Relaxed surfaces of Ba2RhO5 (Pnma)

Miller indices refer to the conventional cell with roughly a = 7.5 Å, b = 5.8 Å, c = 11.5 Å. A slab's termination, or an adsorbate's site, needn't be the most stable one. Unless it was free, the lattice is the bulk crystal's, which may come from another functional.

A (001) slab (16 Ba, 40 O and 8 Rh atoms), relaxed in r2SCAN:
64
Lattice="7.3222 0 0 -0.022 11.3665 0 0 0 26.3236" pbc="T T F"
O 3.61 1.418 8.042
O 3.599 7.102 8.042
Ba 3.351 4.264 8.052
Ba 3.34 9.947 8.052
O 1.319 0.075 8.881
O 1.315 2.764 8.888
O 1.308 5.758 8.881
O 1.304 8.447 8.888
O 5.709 4.266 9.309
O 5.698 9.949 9.309
Ba 6.192 1.421 9.413
Ba 6.181 7.104 9.413
Rh 2.42 1.419 9.523
Rh 2.409 7.102 9.523
O 3.602 2.876 10.322
O 3.608 5.663 10.327
O 3.591 8.559 10.322
O 3.597 11.347 10.327
Rh 4.938 4.265 11.052
Rh 4.927 9.948 11.051
Ba 1.231 4.262 11.202
Ba 1.22 9.945 11.202
O 1.493 1.412 11.251
O 1.482 7.095 11.251
O 6.018 2.871 11.653
O 6.02 5.652 11.66
O 6.007 8.555 11.653
O 6.009 11.335 11.66
O 3.872 4.264 12.593
O 3.86 9.947 12.593
Ba 3.788 1.419 12.686
Ba 3.777 7.102 12.686
Ba 0.126 1.419 13.637
Ba 0.115 7.102 13.637
O 0.21 4.264 13.731
O 0.199 9.947 13.731
O 2.357 2.871 14.671
O 2.358 5.652 14.664
O 2.346 8.555 14.671
O 2.347 11.335 14.664
O 5.154 1.412 15.073
Ba 4.892 4.262 15.122
O 5.143 7.095 15.073
Ba 4.881 9.945 15.122
Rh 1.276 4.265 15.272
Rh 1.266 9.948 15.272
O 7.263 2.876 16.001
O 7.269 5.663 15.997
O 7.252 8.559 16.001
O 7.258 11.347 15.997
Rh 6.081 1.419 16.801
Rh 6.07 7.102 16.801
Ba 2.531 1.421 16.91
Ba 2.52 7.104 16.91
O 2.048 4.266 17.015
O 2.037 9.949 17.015
O 4.98 0.075 17.442
O 4.976 2.764 17.436
O 4.969 5.758 17.442
O 4.965 8.447 17.436
O 7.271 1.418 18.281
Ba 7.012 4.264 18.271
O 7.26 7.102 18.281
Ba 7.001 9.947 18.271

A (101) slab (32 Ba, 80 O and 16 Rh atoms), relaxed in r2SCAN:
128
Lattice="11.3666 0 0 0.0142 13.6193 0 0 0 27.4474" pbc="T T F"
O 0.037 7.135 8.011
O 2.831 7.134 8.024
O 5.72 7.135 8.011
O 8.514 7.134 8.024
O 1.419 0.419 8.309
O 7.102 0.419 8.309
Ba 4.264 0.558 8.358
Ba 9.948 0.558 8.358
Ba 4.276 5.048 9.064
Ba 9.959 5.048 9.064
Rh 1.428 7.012 9.16
Rh 7.111 7.012 9.16
O 1.433 5.159 9.279
O 7.116 5.159 9.279
O 4.279 11.651 9.337
O 9.962 11.651 9.337
Ba 1.43 11.591 9.443
Ba 7.113 11.591 9.443
O 0.01 2.501 9.478
O 2.839 2.491 9.481
O 5.694 2.501 9.478
O 8.522 2.491 9.481
Ba 4.273 8.886 9.491
Ba 9.956 8.886 9.491
O 1.427 8.982 9.513
O 7.11 8.982 9.513
Rh 1.42 1.413 9.951
Rh 7.103 1.413 9.951
O 5.649 0.005 10.589
O 11.332 0.005 10.589
O 2.879 13.615 10.589
O 8.562 13.615 10.589
O 2.874 6.927 10.724
O 5.658 6.923 10.712
O 8.557 6.927 10.724
O 11.342 6.923 10.712
Rh 4.273 12.29 11.197
Rh 9.956 12.29 11.197
O 1.423 1.945 11.743
O 7.106 1.945 11.743
O 4.271 4.811 11.736
O 9.954 4.811 11.736
O 2.908 11.133 11.695
O 5.636 11.131 11.694
O 8.591 11.133 11.695
O 11.319 11.131 11.694
Ba 4.266 2.16 11.87
Ba 9.95 2.16 11.87
Ba 1.424 4.74 12.054
Ba 7.107 4.74 12.054
Ba 1.426 8.718 12.127
Ba 7.109 8.718 12.127
Rh 4.267 6.703 12.17
Rh 9.95 6.703 12.17
O 4.276 8.6 12.299
O 9.959 8.6 12.299
O 4.277 13.15 12.932
O 9.96 13.15 12.932
Ba 1.429 13.013 13.116
Ba 7.113 13.013 13.116
O 2.891 6.541 13.415
O 5.638 6.543 13.418
O 8.575 6.541 13.415
O 11.321 6.543 13.418
O 0.045 3.14 14.029
O 2.792 3.141 14.033
O 5.729 3.14 14.029
O 8.475 3.141 14.033
Ba 4.268 10.289 14.332
Ba 9.951 10.289 14.332
O 1.421 10.152 14.515
O 7.104 10.152 14.515
O 1.407 1.083 15.148
O 7.091 1.083 15.148
Ba 4.258 0.965 15.32
Ba 9.941 0.965 15.32
Rh 1.416 2.98 15.278
Rh 7.099 2.98 15.278
Ba 4.26 4.942 15.394
Ba 9.943 4.942 15.394
Ba 1.417 7.522 15.577
Ba 7.1 7.522 15.577
O 1.413 4.872 15.711
O 7.096 4.872 15.711
O 4.261 7.738 15.705
O 9.944 7.737 15.705
O 0.062 12.171 15.753
O 2.789 12.169 15.752
O 5.745 12.171 15.753
O 8.473 12.169 15.752
Rh 1.425 11.012 16.251
Rh 7.108 11.012 16.251
O 0.025 2.76 16.736
O 2.81 2.755 16.723
O 5.708 2.76 16.736
O 8.493 2.755 16.723
O 0.034 9.678 16.858
O 2.819 9.687 16.858
O 5.718 9.678 16.858
O 8.502 9.687 16.858
Rh 4.263 8.27 17.496
Rh 9.946 8.27 17.496
O 4.257 0.701 17.935
O 9.94 0.701 17.935
Ba 1.41 0.797 17.956
Ba 7.093 0.797 17.956
O 2.844 7.191 17.966
O 5.673 7.182 17.969
O 8.527 7.191 17.966
O 11.356 7.182 17.969
Ba 4.268 11.711 18.004
Ba 9.951 11.711 18.004
O 1.418 11.651 18.11
O 7.102 11.651 18.11
O 4.25 4.524 18.168
O 9.934 4.524 18.168
Rh 4.255 2.67 18.287
Rh 9.939 2.67 18.287
Ba 1.408 4.635 18.383
Ba 7.091 4.635 18.383
Ba 1.419 9.125 19.09
Ba 7.102 9.125 19.09
O 4.264 9.264 19.139
O 9.948 9.264 19.139
O 2.852 2.548 19.423
O 5.647 2.548 19.436
O 8.536 2.548 19.423
O 11.33 2.548 19.436

A (102) slab (48 Ba, 120 O and 24 Rh atoms), relaxed in r2SCAN:
192
Lattice="11.3666 0 0 0.0283 18.6099 0 0 0 29.3548" pbc="T T F"
O 3.756 4.893 8.005
O 9.44 4.893 8.005
O 1.445 13.997 8.085
O 7.128 13.997 8.085
Ba 4.291 14.15 8.201
Ba 9.975 14.15 8.201
O 4.283 11.472 8.324
O 9.967 11.472 8.324
O 0.351 6.184 8.363
O 6.034 6.184 8.362
Ba 1.432 11.41 8.44
Ba 7.116 11.41 8.44
Ba 1.503 3.851 8.949
Ba 7.186 3.851 8.949
Rh 4.426 5.847 9.329
Rh 10.109 5.847 9.329
O 4.236 7.615 9.625
O 9.919 7.615 9.625
Ba 1.501 7.884 9.876
Ba 7.184 7.884 9.876
O 0.035 15.601 9.878
O 2.866 15.607 9.871
O 5.718 15.601 9.878
O 8.55 15.607 9.871
O 0.069 1.783 9.967
O 2.804 1.763 10.004
O 5.752 1.783 9.967
O 8.488 1.763 10.004
Rh 1.452 14.414 9.978
Rh 7.135 14.414 9.978
O 0.027 12.879 10.112
O 2.869 12.885 10.104
O 5.71 12.879 10.112
O 8.552 12.885 10.104
Rh 4.279 11.402 10.234
Rh 9.963 11.402 10.234
O 2.885 10.146 10.348
O 8.568 10.146 10.348
O 2.812 5.557 10.413
O 8.496 5.557 10.414
O 5.657 10.139 10.354
O 11.341 10.139 10.354
Ba 4.286 18.069 10.356
Ba 9.969 18.069 10.356
O 5.446 5.002 10.559
O 11.129 5.002 10.559
O 1.43 18.086 10.578
O 7.114 18.086 10.578
Rh 1.409 1.235 11.121
Rh 7.093 1.235 11.121
O 1.452 14.356 11.844
O 7.136 14.356 11.844
O 1.424 2.988 12.015
Ba 4.238 3.038 11.955
O 7.108 2.988 12.015
Ba 9.922 3.038 11.955
Ba 4.291 14.45 12.001
Ba 9.974 14.45 12.001
O 4.277 11.683 12.149
O 9.96 11.683 12.149
Ba 1.429 11.434 12.301
Ba 7.112 11.434 12.301
O 2.824 0.676 12.509
O 5.639 0.715 12.484
O 8.507 0.676 12.509
O 11.323 0.715 12.484
O 1.39 8.18 12.53
O 7.074 8.18 12.53
Ba 4.264 8.463 12.484
Ba 9.947 8.463 12.484
O 4.288 16.997 12.828
O 9.971 16.997 12.828
Ba 1.446 5.497 12.875
Ba 7.129 5.497 12.875
O 4.291 5.576 13.017
O 9.975 5.576 13.017
Ba 1.44 16.81 13.106
Ba 7.123 16.81 13.106
Rh 4.248 0.044 13.83
Rh 9.931 0.044 13.83
O 0.051 9.778 14.337
O 2.788 9.805 14.288
O 5.735 9.778 14.337
O 8.472 9.805 14.288
O 2.811 14.633 14.412
O 8.494 14.633 14.412
O 0.058 14.655 14.39
O 5.742 14.655 14.39
O 4.245 1.798 14.511
O 9.928 1.798 14.511
Ba 1.402 1.982 14.471
Ba 7.086 1.982 14.471
Rh 1.435 8.53 14.487
Rh 7.119 8.53 14.487
O 2.878 7.104 14.635
O 8.561 7.104 14.634
O 0.037 7.044 14.726
O 5.72 7.044 14.726
O 1.406 12.352 14.844
O 7.089 12.352 14.844
Rh 4.27 5.618 14.874
Rh 9.953 5.618 14.874
Ba 4.257 12.167 14.887
Ba 9.941 12.167 14.887
O 2.878 4.373 15.026
O 8.561 4.373 15.026
O 2.904 18.11 14.958
O 5.657 18.123 14.953
O 8.587 18.11 14.958
O 11.34 18.123 14.953
O 5.616 4.34 15.067
O 11.299 4.34 15.067
Rh 1.419 14.105 15.527
Rh 7.103 14.105 15.526
O 1.456 8.573 16.344
O 7.14 8.573 16.344
Ba 4.274 15.948 16.252
Ba 9.957 15.948 16.252
Ba 4.3 8.652 16.486
Ba 9.983 8.652 16.486
O 1.434 15.763 16.529
O 7.118 15.763 16.529
O 4.224 5.969 16.828
O 9.907 5.969 16.828
O 5.676 13.48 16.846
O 11.359 13.48 16.846
Ba 1.412 5.685 16.878
Ba 7.095 5.685 16.878
O 2.806 13.427 16.871
O 8.49 13.427 16.871
Ba 4.253 2.711 17.057
Ba 9.936 2.711 17.057
O 1.415 2.463 17.209
O 7.099 2.463 17.209
O 4.282 11.161 17.343
O 9.966 11.161 17.343
Ba 1.403 11.114 17.401
Ba 7.087 11.114 17.401
Ba 1.429 18.307 17.357
Ba 7.112 18.307 17.357
O 4.272 18.401 17.514
O 9.955 18.401 17.514
Rh 4.263 12.915 18.236
Rh 9.946 12.915 18.236
O 2.598 9.147 18.802
O 8.281 9.147 18.802
O 4.253 14.673 18.778
O 9.936 14.673 18.778
O 5.649 8.582 18.943
O 11.332 8.582 18.943
O 0.032 4.004 19.006
O 2.804 4.005 19.004
O 5.715 4.004 19.006
O 8.487 4.005 19.004
Ba 1.423 14.687 19.001
Ba 7.106 14.687 19.001
Rh 1.418 2.745 19.122
Rh 7.102 2.745 19.123
O 5.67 1.266 19.247
O 11.354 1.266 19.247
O 2.829 1.264 19.253
O 8.512 1.264 19.253
O 2.915 12.366 19.384
O 5.651 12.385 19.36
O 8.598 12.366 19.384
O 11.334 12.385 19.36
Rh 4.271 18.343 19.38
Rh 9.954 18.343 19.379
Ba 4.336 6.263 19.486
Ba 10.019 6.263 19.486
O 2.854 17.154 19.487
O 5.686 17.153 19.481
O 8.537 17.154 19.487
O 11.369 17.153 19.481
O 1.397 6.53 19.732
O 7.08 6.53 19.732
Rh 1.579 8.298 20.03
Rh 7.263 8.298 20.03
Ba 4.344 10.297 20.402
Ba 10.028 10.297 20.402
Ba 4.254 2.738 20.916
Ba 9.937 2.738 20.916
O 1.409 2.677 21.032
O 7.092 2.677 21.032
O 3.188 7.968 20.998
O 8.872 7.968 20.998
Ba 1.429 18.607 21.157
Ba 7.112 18.607 21.157
O 4.248 0.151 21.273
O 9.932 0.151 21.273
O 0.901 9.241 21.356
O 6.584 9.241 21.356
